Relaxed crystal structures

CaMgGeO4 (Pnma), relaxed in r2SCAN:
{"group": "Pnma", "cell": {"a": 11.241, "b": 6.379, "c": 4.993}, "sites": [["Ca", "4c", 0.2255, 0.25, 0.488], ["Mg", "4a", 0, 0, 0], ["Ge", "4c", 0.42, 0.25, 0.9214], ["O", "4c", 0.0577, 0.25, 0.7559], ["O", "4c", 0.4209, 0.25, 0.2693], ["O", "8d", 0.1474, 0.5319, 0.2645]]}

CaAlO(BO3) (Ccc2), relaxed in r2SCAN:
{"group": "Ccc2", "cell": {"a": 8.259, "b": 15.232, "c": 5.751}, "sites": [["Ca", "8d", 0.1426, 0.093, 0], ["Al", "8d", 0.0136, 0.294, 0.2713], ["B", "8d", 0.2368, 0.39, 0.5342], ["O", "8d", 0.0316, 0.2332, 0.018], ["O", "8d", 0.131, 0.0579, 0.5632], ["O", "8d", 0.1511, 0.3671, 0.7316], ["O", "8d", 0.1881, 0.3611, 0.3169]]}

Sr2SnO4 (Pbam), relaxed in r2SCAN:
{"group": "Pbam", "cell": {"a": 6.088, "b": 10.1, "c": 3.372}, "sites": [["Sr", "4g", 0.0706, 0.3198, 0], ["Sn", "2b", 0, 0, 0.5], ["O", "4g", 0.2133, 0.05, 0], ["O", "4h", 0.1289, 0.8154, 0.5]]}

NaCaVO4 (Cmcm), relaxed in r2SCAN:
{"group": "Cmcm", "cell": {"a": 5.876, "b": 9.262, "c": 7.119}, "sites": [["Na", "4c", 0, 0.3204, 0.25], ["Ca", "4a", 0, 0, 0], ["V", "4c", 0, 0.6472, 0.25], ["O", "8f", 0, 0.2469, 0.5576], ["O", "8g", 0.2396, 0.5367, 0.25]]}

CaIn2O4 (Pnma), relaxed in r2SCAN:
{"group": "Pnma", "cell": {"a": 9.659, "b": 3.22, "c": 11.322}, "sites": [["Ca", "4c", 0.2446, 0.25, 0.1522], ["In", "4c", 0.0692, 0.25, 0.3867], ["In", "4c", 0.0836, 0.25, 0.8943], ["O", "4c", 0.0874, 0.25, 0.5747], ["O", "4c", 0.2935, 0.25, 0.8225], ["O", "4c", 0.3742, 0.25, 0.5267], ["O", "4c", 0.4739, 0.25, 0.2827]]}
